Relaxed point defects in SiBeN2 (Pca21)

Each is one defect in a periodic cell, named by the atoms that it adds and removes. Nearby atoms may have rearranged, and its site needn't be the most stable one. Unless it was free, the lattice is the bulk crystal's, which may come from another functional.

One interstitial Cu atom (Be32CuN64Si32, charge +1), loosely relaxed in r2SCAN:
129
Lattice="0 5.7345 -9.3521 0 5.7345 9.3521 9.9362 5.7345 0" pbc="T T T"
N 2.119 6.525 -7.691
N 9.242 10.749 -7.722
N 4.549 7.898 -7.57
N 6.989 9.282 -7.582
Be 3.744 6.461 -7.003
Si 6.18 7.874 -7.003
Si 8.611 9.289 -7.025
Cu 0.638 5.019 -6.504
N 1.224 7.865 -5.258
N 6.186 7.875 -5.262
N 3.703 9.341 -5.262
N 8.652 9.344 -5.27
N 3.727 6.437 -5.231
N 6.202 10.782 -5.244
N 8.687 12.182 -5.214
N 1.263 5.042 -4.85
Si 5.371 6.463 -4.661
Be 2.896 7.891 -4.662
Be 7.851 7.897 -4.664
Be 5.38 9.329 -4.675
Si 7.835 10.762 -4.657
Be 0.397 3.568 -4.583
Si 2.929 5.032 -4.587
Si 0.381 6.501 -4.568
N 0.371 3.568 -2.861
N 2.963 5.02 -2.853
N 5.398 6.481 -2.92
N 2.882 7.911 -2.893
N 7.844 7.919 -2.903
N 0.41 9.33 -2.889
N 5.373 9.316 -2.911
N 2.911 10.747 -2.928
N 7.873 10.749 -2.916
N 5.399 12.213 -2.934
N 7.847 13.646 -2.906
N 0.39 6.525 -2.845
Si 1.232 2.179 -2.357
Be 8.677 6.476 -2.362
Si 3.737 9.325 -2.361
Si 3.741 3.589 -2.303
Be 1.244 5.039 -2.33
Be 6.21 5.029 -2.333
Be 3.743 6.464 -2.301
Si 1.243 7.911 -2.319
Si 6.205 7.9 -2.339
Si 8.673 9.33 -2.316
Be 6.211 10.766 -2.339
Be 8.678 12.207 -2.306
N 1.242 2.193 -0.617
N 3.745 3.602 -0.562
N 1.235 5.048 -0.553
N 6.203 5.047 -0.561
N 8.672 6.473 -0.61
N 1.262 7.87 -0.583
N 6.216 7.89 -0.592
N 3.759 9.345 -0.615
N 8.694 9.352 -0.574
N 6.209 10.781 -0.567
N 3.755 12.193 -0.609
N 6.227 13.61 -0.591
N 8.701 15.07 -0.627
N 3.726 6.45 -0.539
N 8.686 12.183 -0.548
N 1.258 10.808 -0.432
Be 2.163 9.178 -0.077
Si 2.142 12.339 -0.081
Si 9.448 16.511 -0.06
Be 2.065 3.624 0.017
Si 4.565 5.027 0.022
Si 2.082 6.449 0.02
Si 7.031 6.475 -0.001
Be 4.564 7.892 0.014
Be 9.503 7.911 0.001
Be 7.032 9.333 0.015
Si 4.577 10.765 -0.009
Si 9.527 10.764 0.015
Si 7.047 12.197 0.013
Be 4.578 13.642 0.015
Be 9.513 13.63 0.002
Be 7.015 15.055 0.002
Be 1.652 10.703 1.235
N 6.989 6.49 1.743
N 2.15 9.233 1.694
N 4.528 10.744 1.738
N 2.07 3.566 1.785
N 4.523 5.008 1.76
N 2.041 6.469 1.762
N 4.571 7.911 1.786
N 9.526 7.899 1.773
N 7.046 9.314 1.783
N 9.501 10.742 1.757
N 7.011 12.205 1.756
N 9.521 13.654 1.77
Si 1.23 2.15 2.345
Si 3.716 3.586 2.345
Be 1.229 5.02 2.346
Be 6.185 5.026 2.342
Be 3.717 6.459 2.347
Be 8.619 6.493 2.335
Si 1.224 7.883 2.339
Si 6.205 7.903 2.347
Si 8.69 9.325 2.343
Be 6.212 10.762 2.344
Be 8.682 12.186 2.343
Si 3.759 9.32 2.359
N 1.24 5.045 4.114
N 3.721 6.45 4.114
N 1.219 7.886 4.088
N 6.19 7.882 4.089
N 8.679 9.343 4.09
N 3.704 9.352 4.095
N 6.206 10.778 4.112
N 8.693 12.182 4.112
Be 0.418 3.602 4.677
Si 2.884 5.029 4.674
Si 0.397 6.46 4.679
Si 5.365 6.465 4.678
Be 2.898 7.902 4.688
Be 7.851 7.899 4.688
Be 5.387 9.325 4.695
Si 7.849 10.763 4.676
N 0.436 6.474 6.432
N 7.878 10.747 6.416
N 2.882 7.925 6.455
N 5.373 9.308 6.462
Be 1.258 5.028 6.963
Be 3.745 6.467 6.984
Si 6.21 7.892 7.015
Si 8.685 9.324 6.989

One interstitial Cu atom (Be32CuN64Si32, charge +3), loosely relaxed in r2SCAN:
129
Lattice="0 5.7345 -9.3521 0 5.7345 9.3521 9.9362 5.7345 0" pbc="T T T"
N 2.036 6.475 -7.624
N 4.576 7.897 -7.599
N 7.063 9.289 -7.591
N 9.644 10.458 -7.637
Si 3.754 9.316 -7.037
N 1.268 5.026 -5.261
N 3.743 6.436 -5.262
N 1.248 7.877 -5.287
N 6.215 7.866 -5.285
N 3.753 9.341 -5.289
N 8.709 9.269 -5.271
N 6.315 10.85 -5.286
N 8.717 12.125 -5.305
Be 0.464 3.559 -4.683
Si 2.912 5.019 -4.679
Si 0.462 6.453 -4.697
Si 5.377 6.454 -4.681
Be 2.93 7.884 -4.678
Be 7.875 7.855 -4.689
Be 5.38 9.262 -4.673
Si 7.926 10.627 -4.619
N 0.44 6.471 -2.967
N 2.939 10.736 -2.957
N 0.43 3.561 -2.924
N 2.935 4.999 -2.945
N 5.424 6.467 -2.94
N 2.91 7.901 -2.925
N 7.887 7.888 -2.893
N 0.426 9.303 -2.931
N 5.405 9.298 -2.927
N 7.918 10.715 -2.927
N 5.419 12.203 -2.934
N 7.873 13.643 -2.938
Be 1.27 5.015 -2.356
Be 3.746 6.449 -2.357
Si 1.267 7.886 -2.364
Si 3.748 9.318 -2.365
Be 1.278 10.743 -2.372
Be 8.728 12.188 -2.352
Si 8.729 15.051 -2.368
Si 6.231 7.876 -2.341
Si 8.745 9.302 -2.328
Be 6.229 10.745 -2.339
Be 3.733 12.185 -2.344
N 1.283 2.135 -0.621
N 3.768 3.597 -0.622
N 1.261 5.036 -0.591
N 6.242 5.035 -0.575
N 3.749 6.436 -0.593
N 1.277 7.864 -0.618
N 6.266 7.863 -0.593
N 3.77 9.334 -0.624
N 8.737 9.344 -0.603
N 1.279 10.756 -0.608
N 6.226 10.769 -0.591
N 3.738 12.17 -0.585
N 8.706 12.168 -0.604
N 6.248 13.605 -0.611
N 8.72 15.044 -0.636
N 8.771 6.418 -0.093
Be 2.103 3.592 -0.025
Si 4.574 5.013 -0.031
Si 2.107 6.449 -0.023
Si 7.016 6.443 0.047
Be 4.541 7.892 -0.034
Be 9.613 7.993 0.004
Be 2.113 9.3 -0.03
Be 7.068 9.34 -0.03
Si 4.581 10.755 -0.021
Si 9.562 10.773 -0.016
Si 2.1 12.187 -0.021
Si 7.069 12.185 -0.021
Be 4.568 13.619 -0.019
Be 9.546 13.58 -0.031
Be 7.058 15.037 -0.023
Si 9.624 16.351 -0.015
N 2.131 3.595 1.748
N 4.543 4.993 1.715
N 2.087 6.465 1.72
N 4.514 7.941 1.734
N 9.648 8.148 1.721
N 2.092 9.295 1.746
N 7.061 9.341 1.744
N 4.543 10.749 1.727
N 9.528 10.794 1.731
N 7.036 12.204 1.727
N 9.554 13.569 1.749
N 6.826 6.491 1.775
Cu 8.995 6.433 1.957
Si 6.115 8.011 2.239
Si 1.319 2.204 2.333
Be 6.133 4.928 2.25
Be 1.274 5.034 2.306
Be 3.728 6.451 2.304
Si 1.268 7.869 2.306
Si 3.709 9.351 2.316
Si 8.695 9.417 2.331
Be 1.309 10.716 2.346
Be 6.202 10.791 2.312
Be 3.736 12.19 2.32
Be 8.698 12.181 2.318
Si 6.207 13.601 2.315
Si 8.69 14.927 2.344
Be 7.18 6.46 3.364
N 6.264 7.805 4.01
N 1.271 5.028 4.077
N 3.747 6.432 4.081
N 1.258 7.864 4.053
N 3.74 9.337 4.063
N 8.689 9.356 4.071
N 6.224 10.771 4.09
N 8.714 12.165 4.11
Si 0.444 6.447 4.634
Be 0.449 3.596 4.665
Si 2.905 5.01 4.658
Si 5.328 6.457 4.713
Be 2.915 7.893 4.659
Be 7.916 8 4.726
Be 5.385 9.364 4.678
Si 7.857 10.762 4.662
N 0.455 6.466 6.39
N 2.911 7.897 6.421
N 5.398 9.3 6.421
N 7.908 10.749 6.415
Be 8.736 12.198 6.655
Si 1.276 7.887 6.99
Si 6.229 7.892 7.006
Si 3.747 9.314 6.99
Be 6.23 10.76 7.002

One interstitial Cu atom (Be32CuN64Si32, charge -1), loosely relaxed in r2SCAN:
129
Lattice="0 5.7345 -9.3521 0 5.7345 9.3521 9.9362 5.7345 0" pbc="T T T"
N 1.646 6.46 -7.786
N 4.609 7.985 -7.666
N 9.429 10.704 -7.614
N 7.023 9.258 -7.545
Be 1.107 4.967 -7.053
Si 3.714 9.302 -7.027
Si 8.65 9.292 -7.008
Be 6.189 10.725 -7.012
Si 6.206 7.803 -6.876
Cu 2.863 6.378 -6.508
N 1.176 7.876 -5.285
N 3.705 9.325 -5.27
N 8.698 9.346 -5.262
N 1.217 5.027 -5.219
N 6.203 10.787 -5.241
N 8.676 12.171 -5.247
N 6.313 8.012 -5.133
N 3.659 6.448 -4.907
Si 5.413 6.488 -4.915
Be 0.391 3.587 -4.673
Si 0.372 6.455 -4.664
Si 7.842 10.748 -4.676
Si 2.858 4.974 -4.568
Be 2.871 7.922 -4.592
Be 7.901 7.922 -4.613
Be 5.408 9.345 -4.634
N 5.421 6.464 -2.978
N 0.384 3.578 -2.911
N 2.871 4.953 -2.851
N 0.422 6.471 -2.924
N 2.859 7.929 -2.859
N 7.871 7.904 -2.865
N 0.382 9.291 -2.908
N 5.359 9.315 -2.879
N 2.903 10.734 -2.937
N 7.871 10.736 -2.933
N 5.384 12.206 -2.931
N 7.843 13.638 -2.908
Si 1.225 2.165 -2.368
Be 6.194 5.048 -2.362
Be 3.763 6.446 -2.381
Si 6.197 7.862 -2.365
Be 1.224 5.012 -2.311
Be 8.695 6.456 -2.322
Si 1.225 7.89 -2.322
Si 3.719 9.324 -2.328
Si 8.683 9.325 -2.327
Be 6.203 10.755 -2.337
Be 8.687 12.185 -2.345
Si 8.681 15.047 -2.327
N 1.226 2.157 -0.641
N 3.728 3.595 -0.582
N 1.226 5.039 -0.555
N 6.195 5.028 -0.558
N 3.718 6.432 -0.568
N 8.677 6.433 -0.557
N 1.241 7.865 -0.579
N 6.211 7.87 -0.596
N 3.722 9.334 -0.59
N 8.691 9.351 -0.588
N 1.203 10.74 -0.624
N 6.2 10.784 -0.581
N 3.687 12.164 -0.562
N 8.7 12.171 -0.591
N 6.219 13.596 -0.603
N 8.688 15.053 -0.586
Si 2.012 12.182 -0.079
Be 2.054 3.581 -0.006
Si 4.556 5.014 0.01
Si 2.08 6.452 0.003
Si 7.027 6.451 0.003
Be 4.544 7.883 0.002
Be 9.484 7.898 -0.002
Be 2.053 9.319 -0.004
Be 7.015 9.323 0.005
Si 4.556 10.744 -0.026
Si 9.522 10.758 0.008
Si 7.062 12.196 -0.004
Be 4.552 13.639 -0.008
Be 9.51 13.617 0.012
Be 7.01 15.032 0.04
Si 9.505 16.474 -0.001
N 2.045 6.471 1.748
N 6.987 6.467 1.748
N 4.599 10.664 1.697
N 7.109 12.2 1.714
N 2.054 3.561 1.764
N 4.511 5.005 1.753
N 4.541 7.9 1.784
N 9.432 7.946 1.765
N 2.065 9.311 1.774
N 7.022 9.311 1.776
N 9.503 10.741 1.752
N 9.535 13.635 1.782
Si 1.122 2.2 2.295
Be 1.232 5.023 2.336
Be 3.714 6.448 2.338
Be 8.645 6.452 2.329
Si 1.235 7.887 2.339
Si 6.188 7.894 2.337
Si 3.715 9.325 2.347
Si 8.644 9.351 2.345
Be 4.692 12.182 2.304
Be 8.709 12.186 2.339
Be 6.264 10.777 2.405
N 1.242 5.033 4.106
N 3.721 6.434 4.109
N 1.227 7.87 4.085
N 6.183 7.87 4.083
N 3.703 9.343 4.098
N 8.686 9.339 4.088
N 8.701 12.169 4.122
N 6.272 10.693 4.161
Be 0.394 3.584 4.678
Si 2.886 5.012 4.672
Si 0.401 6.451 4.676
Si 5.363 6.458 4.678
Be 2.898 7.879 4.681
Be 7.854 7.895 4.677
Be 5.398 9.325 4.703
Si 7.87 10.746 4.716
N 0.427 6.47 6.413
N 2.877 7.894 6.445
N 5.356 9.295 6.463
N 7.898 10.74 6.452
Be 1.223 5.003 6.989
Be 3.714 6.447 7.004
Si 6.202 7.885 7.014
Si 3.721 9.296 7.041

One interstitial Cu atom (Be32CuN64Si32, charge -3), loosely relaxed in r2SCAN:
129
Lattice="0 5.7345 -9.3521 0 5.7345 9.3521 9.9362 5.7345 0" pbc="T T T"
N 1.747 6.399 -7.778
N 4.791 8.014 -7.702
N 7.099 9.364 -7.56
N 9.481 10.732 -7.607
Be 1.204 5.038 -7.038
Si 1.417 7.932 -6.973
Si 8.711 9.341 -6.999
Si 6.299 8.01 -6.933
Si 3.555 9.086 -6.947
Cu 3.349 6.713 -6.737
N 8.678 9.344 -5.256
N 8.671 12.177 -5.255
N 1.218 5.065 -5.224
N 1.137 7.91 -5.196
N 6.2 7.896 -5.213
N 3.731 9.396 -5.194
N 6.201 10.786 -5.236
N 3.748 6.427 -4.923
Be 0.401 3.615 -4.662
Si 0.368 6.489 -4.656
Be 2.874 7.924 -4.736
Si 7.845 10.767 -4.685
Si 2.862 5.02 -4.628
Si 5.388 6.461 -4.599
Be 7.871 7.908 -4.634
Be 5.342 9.35 -4.638
N 7.886 10.744 -2.955
N 0.376 3.584 -2.914
N 2.857 4.987 -2.88
N 0.393 6.483 -2.907
N 5.431 6.47 -2.859
N 7.844 7.92 -2.875
N 0.374 9.314 -2.896
N 5.344 9.289 -2.906
N 2.882 10.749 -2.933
N 5.385 12.213 -2.945
N 7.848 13.651 -2.936
N 2.856 7.923 -2.85
Si 1.223 2.174 -2.356
Be 6.228 10.719 -2.387
Si 3.695 3.589 -2.321
Be 1.207 5.041 -2.324
Be 6.193 5.023 -2.295
Be 3.705 6.457 -2.321
Be 8.689 6.467 -2.314
Si 1.221 7.9 -2.325
Si 6.2 7.906 -2.297
Si 3.7 9.335 -2.316
Si 8.684 9.338 -2.323
Be 8.66 12.2 -2.306
N 6.288 10.625 -0.731
N 3.628 12.176 -0.663
N 6.245 13.671 -0.683
N 1.217 2.163 -0.638
N 3.706 3.601 -0.6
N 1.174 5.082 -0.586
N 8.675 6.436 -0.55
N 1.221 7.882 -0.578
N 6.218 7.857 -0.56
N 8.717 9.341 -0.583
N 3.743 9.378 -0.582
N 1.191 10.742 -0.636
N 8.684 15.074 -0.589
N 6.175 5.03 -0.534
N 3.701 6.429 -0.539
N 8.592 12.187 -0.538
Si 2.013 12.179 -0.077
Be 4.611 13.569 -0.056
Be 2.015 3.625 -0.015
Si 7.031 6.438 0.023
Si 2.052 6.465 0.004
Be 4.529 7.914 0.021
Be 9.539 7.911 0.048
Be 2.075 9.347 -0.011
Be 7.051 9.296 -0.022
Si 9.471 10.798 0.013
Si 4.679 10.862 -0.042
Si 6.81 12.147 0.004
Be 9.458 13.609 0.012
Be 7.022 15.053 -0.009
Si 9.523 16.485 0.006
Si 4.52 4.984 0.069
Be 5.203 12.132 1.489
N 1.973 3.728 1.669
N 2.028 6.503 1.745
N 4.684 10.595 1.727
N 4.487 4.943 1.793
N 7.006 6.469 1.758
N 4.546 7.887 1.791
N 9.561 7.93 1.806
N 2.078 9.323 1.771
N 7.079 9.28 1.787
N 9.455 10.78 1.761
N 6.983 12.224 1.824
N 9.518 13.648 1.791
Be 6.152 5.022 2.345
Be 1.206 5.065 2.305
Be 3.706 6.409 2.336
Be 8.715 6.488 2.334
Si 1.235 7.913 2.331
Si 6.195 7.884 2.335
Si 3.721 9.332 2.345
Si 8.728 9.312 2.346
Be 6.277 10.632 2.434
Be 8.664 12.195 2.362
N 1.232 5.059 4.107
N 3.705 6.467 4.108
N 1.209 7.892 4.079
N 6.179 7.88 4.081
N 3.692 9.347 4.096
N 8.662 9.362 4.095
N 8.685 12.188 4.136
N 6.217 10.773 4.151
Be 0.384 3.589 4.701
Si 2.883 5.037 4.682
Si 0.399 6.468 4.677
Si 5.345 6.462 4.673
Be 2.886 7.908 4.675
Be 7.866 7.899 4.67
Be 5.35 9.331 4.697
Si 7.856 10.763 4.706
N 0.41 6.487 6.414
N 2.861 7.919 6.424
N 5.337 9.321 6.438
N 7.873 10.746 6.447
Be 1.223 5.016 6.998
Be 3.677 6.46 6.994
Si 6.204 7.908 6.971
Si 8.678 9.319 7.024

One interstitial Cu atom (Be32CuN64Si32, charge -2, atomic moments summing to 0.4 μB), loosely relaxed in r2SCAN:
129
Lattice="0 5.7345 -9.3521 0 5.7345 9.3521 9.9362 5.7345 0" pbc="T T T"
N 1.648 6.444 -7.804
N 4.638 7.987 -7.691
N 7.03 9.271 -7.552
N 9.431 10.705 -7.61
Si 3.7 9.267 -7.023
Si 8.652 9.291 -7.005
Be 6.181 10.727 -7.012
Cu 2.842 6.357 -6.482
N 3.708 9.322 -5.267
N 8.693 9.34 -5.26
N 1.167 5.019 -5.195
N 1.151 7.879 -5.25
N 6.199 10.788 -5.238
N 8.66 12.172 -5.245
N 6.315 8.016 -5.138
N 3.683 6.472 -4.884
Si 5.42 6.498 -4.915
Be 0.379 3.587 -4.662
Si 0.357 6.452 -4.653
Si 7.84 10.745 -4.679
Si 2.859 4.964 -4.647
Be 2.868 7.919 -4.608
Be 7.896 7.923 -4.616
Be 5.404 9.344 -4.635
N 5.419 6.458 -2.966
N 0.379 3.569 -2.902
N 2.867 4.955 -2.888
N 0.41 6.472 -2.913
N 2.851 7.933 -2.858
N 7.866 7.903 -2.861
N 0.378 9.296 -2.902
N 5.356 9.314 -2.88
N 2.901 10.735 -2.941
N 7.874 10.735 -2.934
N 5.384 12.207 -2.934
N 7.843 13.638 -2.907
Si 1.226 2.159 -2.366
Be 6.193 5.049 -2.358
Be 3.754 6.441 -2.392
Si 6.19 7.858 -2.364
Be 1.23 5.013 -2.329
Be 8.694 6.455 -2.32
Si 1.219 7.888 -2.324
Si 3.714 9.323 -2.332
Si 8.682 9.322 -2.326
Be 6.206 10.754 -2.348
Be 8.69 12.184 -2.339
Si 8.679 15.048 -2.325
N 1.227 2.153 -0.641
N 3.726 3.6 -0.598
N 1.227 5.038 -0.566
N 6.193 5.031 -0.552
N 3.715 6.434 -0.563
N 8.674 6.433 -0.551
N 1.239 7.863 -0.584
N 6.208 7.874 -0.594
N 3.722 9.339 -0.595
N 8.697 9.351 -0.585
N 1.199 10.739 -0.631
N 6.216 10.785 -0.6
N 3.696 12.161 -0.57
N 8.7 12.169 -0.589
N 6.227 13.593 -0.608
N 8.689 15.052 -0.584
Si 2.019 12.176 -0.087
Be 2.056 3.583 -0.01
Si 4.55 5.013 0.014
Si 2.076 6.452 0.003
Si 7.021 6.456 0.008
Be 4.536 7.895 0.02
Be 9.494 7.896 0.012
Be 2.052 9.315 -0.005
Be 7.021 9.324 0.008
Si 4.573 10.743 -0.037
Si 9.528 10.759 0.01
Si 7.065 12.193 -0.002
Be 4.556 13.644 -0.02
Be 9.512 13.615 0.015
Be 7.011 15.033 0.042
Si 9.507 16.474 0.005
N 2.052 3.581 1.745
N 2.042 6.463 1.747
N 6.979 6.478 1.749
N 4.652 10.674 1.667
N 7.119 12.202 1.714
N 4.502 4.999 1.756
N 4.519 7.948 1.8
N 9.463 7.938 1.775
N 2.043 9.295 1.752
N 7.044 9.304 1.774
N 9.507 10.74 1.752
N 9.533 13.631 1.783
Si 1.18 2.188 2.32
Be 1.234 5.017 2.331
Be 3.714 6.463 2.337
Be 8.645 6.459 2.337
Si 1.238 7.885 2.333
Si 6.168 7.91 2.339
Be 1.136 10.697 2.31
Be 4.669 12.187 2.297
Be 8.709 12.185 2.339
Si 8.666 9.338 2.351
Si 3.671 9.424 2.394
Be 6.274 10.781 2.393
Si 6.215 13.539 2.47
N 1.243 5.03 4.107
N 3.72 6.427 4.109
N 1.228 7.865 4.082
N 6.19 7.869 4.085
N 3.732 9.289 4.146
N 8.682 9.343 4.095
N 8.699 12.169 4.123
N 6.264 10.695 4.155
Be 0.383 3.578 4.687
Si 2.889 5.005 4.667
Si 0.401 6.45 4.672
Si 5.361 6.463 4.673
Be 2.906 7.867 4.689
Be 7.856 7.893 4.672
Be 5.401 9.315 4.712
Si 7.864 10.748 4.713
N 0.423 6.467 6.411
N 2.875 7.884 6.451
N 5.36 9.297 6.469
N 7.896 10.74 6.452
Be 1.221 5.003 6.989
Be 3.714 6.445 7.004
Si 6.201 7.887 7.011
Si 3.713 9.306 7.017

One interstitial Cu atom (Be32CuN64Si32, atomic moments summing to 0.5 μB), loosely relaxed in r2SCAN:
129
Lattice="0 5.7345 -9.3521 0 5.7345 9.3521 9.9362 5.7345 0" pbc="T T T"
N 2.129 6.565 -7.674
N 9.236 10.763 -7.687
N 4.556 7.908 -7.568
N 6.998 9.286 -7.569
Be 3.75 6.477 -6.987
Si 6.187 7.879 -7.002
Si 8.632 9.316 -7.012
Cu 0.879 5.063 -6.697
N 1.214 7.868 -5.254
N 6.182 7.871 -5.259
N 3.699 9.34 -5.263
N 8.65 9.346 -5.259
N 3.72 6.438 -5.222
N 6.199 10.78 -5.246
N 8.676 12.181 -5.217
N 1.239 5.028 -4.909
Si 5.365 6.461 -4.653
Be 2.884 7.888 -4.663
Be 7.851 7.9 -4.659
Be 5.379 9.327 -4.674
Si 7.832 10.762 -4.652
Be 0.381 3.582 -4.611
Si 2.902 5.028 -4.599
Si 0.373 6.477 -4.604
N 0.364 3.569 -2.867
N 2.944 5.019 -2.863
N 0.382 6.509 -2.868
N 5.392 6.48 -2.912
N 2.871 7.904 -2.903
N 7.841 7.917 -2.898
N 0.404 9.324 -2.887
N 5.372 9.313 -2.919
N 2.914 10.745 -2.931
N 7.859 10.747 -2.908
N 5.402 12.217 -2.941
N 7.846 13.651 -2.899
Si 3.735 9.316 -2.369
Si 1.226 2.179 -2.349
Si 3.728 3.591 -2.305
Be 1.228 5.034 -2.331
Be 6.207 5.029 -2.323
Be 3.73 6.462 -2.306
Be 8.682 6.473 -2.342
Si 1.23 7.897 -2.331
Si 6.201 7.9 -2.333
Si 8.667 9.331 -2.313
Be 6.188 10.766 -2.315
Be 8.671 12.202 -2.306
N 3.787 12.273 -0.665
N 1.244 2.179 -0.611
N 3.738 3.616 -0.564
N 1.221 5.041 -0.553
N 6.202 5.05 -0.554
N 8.671 6.473 -0.595
N 1.247 7.854 -0.592
N 6.213 7.885 -0.589
N 3.761 9.295 -0.644
N 8.678 9.35 -0.571
N 6.231 13.619 -0.586
N 8.697 15.071 -0.607
N 3.716 6.446 -0.541
N 1.23 10.801 -0.483
N 6.137 10.781 -0.54
N 8.663 12.175 -0.545
Be 2.16 9.16 -0.107
Si 2.172 12.308 -0.089
Be 2.056 3.614 0.017
Si 4.562 5.031 0.023
Si 2.072 6.441 0.019
Si 7.037 6.475 0.009
Be 4.563 7.888 0.006
Be 9.501 7.905 0.005
Be 6.997 9.347 0.018
Si 4.436 10.781 0.027
Si 9.513 10.762 0.015
Si 7.012 12.18 0.016
Be 9.496 13.629 0.008
Be 4.583 13.659 0.001
Be 7.027 15.055 0.015
Si 9.467 16.513 -0.02
Be 2.075 10.698 1.103
N 6.988 6.491 1.75
N 2.166 9.201 1.704
N 2.063 3.579 1.788
N 4.521 5.009 1.762
N 2.034 6.466 1.761
N 4.578 7.902 1.789
N 9.521 7.908 1.777
N 7.044 9.315 1.79
N 4.551 10.743 1.792
N 9.494 10.746 1.759
N 7.01 12.205 1.763
N 9.519 13.658 1.775
Si 1.222 2.16 2.348
Si 3.711 3.588 2.343
Be 1.225 5.023 2.348
Be 6.19 5.024 2.341
Be 3.714 6.457 2.346
Be 8.63 6.475 2.347
Si 1.219 7.884 2.344
Si 6.209 7.901 2.348
Si 8.686 9.328 2.345
Be 8.677 12.194 2.344
Si 3.774 9.307 2.375
Be 6.217 10.762 2.359
N 1.235 5.044 4.117
N 3.72 6.447 4.115
N 1.214 7.881 4.09
N 6.189 7.885 4.091
N 3.703 9.346 4.108
N 8.674 9.345 4.093
N 6.208 10.778 4.131
N 8.688 12.182 4.118
Be 0.411 3.599 4.688
Si 2.879 5.027 4.678
Si 0.393 6.459 4.686
Si 5.367 6.465 4.677
Be 2.888 7.902 4.689
Be 7.853 7.897 4.694
Be 5.385 9.326 4.705
Si 7.85 10.763 4.69
N 0.431 6.477 6.434
N 2.87 7.932 6.444
N 7.877 10.748 6.43
N 5.366 9.309 6.469
Be 1.252 5.029 7.012
Be 3.751 6.483 6.972
Si 6.209 7.894 7.022
Si 8.686 9.326 7.01

One interstitial Cu atom (Be32CuN64Si32, charge +2, atomic moments summing to 0.9 μB), loosely relaxed in r2SCAN:
129
Lattice="0 5.7345 -9.3521 0 5.7345 9.3521 9.9362 5.7345 0" pbc="T T T"
N 9.621 10.51 -7.674
N 2.046 6.48 -7.625
N 4.581 7.9 -7.598
N 7.07 9.285 -7.597
Cu 9.036 12.19 -7.221
N 1.26 5.031 -5.264
N 3.742 6.436 -5.265
N 1.242 7.876 -5.289
N 6.216 7.867 -5.285
N 3.75 9.344 -5.291
N 8.712 9.288 -5.278
N 6.316 10.847 -5.297
N 8.689 12.139 -5.182
Be 0.457 3.562 -4.683
Si 2.907 5.018 -4.687
Si 0.452 6.454 -4.678
Si 5.38 6.452 -4.685
Be 7.89 7.849 -4.67
Be 2.925 7.885 -4.681
Be 5.38 9.264 -4.681
Si 7.921 10.632 -4.593
N 2.934 4.998 -2.95
N 2.938 10.737 -2.957
N 0.426 3.56 -2.919
N 0.447 6.467 -2.947
N 5.418 6.468 -2.944
N 2.906 7.903 -2.925
N 7.883 7.887 -2.898
N 0.421 9.3 -2.926
N 5.399 9.302 -2.935
N 7.904 10.703 -2.903
N 5.419 12.201 -2.945
N 7.869 13.637 -2.921
Be 1.268 5.013 -2.351
Be 3.745 6.45 -2.359
Si 1.265 7.887 -2.355
Si 6.233 7.881 -2.353
Si 3.746 9.319 -2.365
Si 8.719 15.048 -2.361
Si 8.734 9.289 -2.323
Be 6.226 10.741 -2.336
Be 8.724 12.182 -2.341
N 1.286 2.137 -0.618
N 3.766 3.598 -0.623
N 1.26 5.035 -0.586
N 6.232 5.027 -0.584
N 3.744 6.435 -0.594
N 1.276 7.866 -0.612
N 6.25 7.869 -0.603
N 3.764 9.336 -0.624
N 8.734 9.34 -0.598
N 1.275 10.761 -0.603
N 6.223 10.77 -0.591
N 3.74 12.17 -0.588
N 8.705 12.166 -0.595
N 6.242 13.6 -0.613
N 8.72 15.035 -0.63
N 8.73 6.413 -0.509
Si 9.58 16.411 -0.054
Be 2.098 3.59 -0.023
Si 4.579 5.015 -0.036
Si 7.06 6.443 -0.027
Si 2.104 6.451 -0.02
Be 4.548 7.891 -0.043
Be 9.577 7.94 -0.03
Be 2.096 9.31 -0.024
Be 7.066 9.338 -0.034
Si 4.58 10.754 -0.021
Si 9.56 10.766 -0.01
Si 2.099 12.187 -0.023
Si 7.068 12.184 -0.017
Be 4.568 13.618 -0.019
Be 9.543 13.594 -0.018
Be 7.06 15.035 -0.028
N 4.557 5 1.713
N 2.089 6.468 1.724
N 6.914 6.491 1.73
N 4.533 7.931 1.729
N 9.648 8.129 1.706
N 2.099 9.292 1.75
N 7.07 9.344 1.739
N 4.546 10.746 1.725
N 9.527 10.797 1.733
N 7.036 12.203 1.728
N 2.138 3.602 1.751
N 9.552 13.574 1.757
Be 6.163 4.931 2.224
Si 6.145 7.997 2.213
Si 1.315 2.21 2.323
Si 3.759 3.587 2.313
Be 1.268 5.039 2.313
Be 3.732 6.452 2.302
Si 1.263 7.871 2.313
Si 3.717 9.342 2.313
Si 8.711 9.41 2.324
Be 1.291 10.715 2.322
Be 6.21 10.786 2.315
Be 3.736 12.19 2.318
Be 8.708 12.185 2.323
Si 6.216 13.603 2.316
Si 8.711 14.958 2.324
Be 7.207 6.451 3.364
N 6.269 7.793 3.988
N 1.263 5.034 4.085
N 3.745 6.431 4.078
N 1.253 7.862 4.062
N 3.741 9.334 4.06
N 8.692 9.351 4.07
N 6.229 10.77 4.09
N 8.713 12.166 4.1
Be 0.443 3.595 4.668
Si 2.897 5.012 4.658
Si 0.423 6.45 4.662
Si 5.332 6.455 4.699
Be 2.909 7.891 4.66
Be 7.931 7.979 4.743
Be 5.389 9.364 4.669
Si 7.868 10.769 4.679
N 0.45 6.465 6.407
N 2.911 7.897 6.421
N 5.393 9.293 6.414
N 7.903 10.736 6.418
Be 1.272 5.017 6.985
Be 3.733 6.451 7.005
Si 1.272 7.881 6.991
Si 6.227 7.888 7.005
Si 3.744 9.314 6.988
Be 6.235 10.752 6.993
Be 8.733 12.178 7
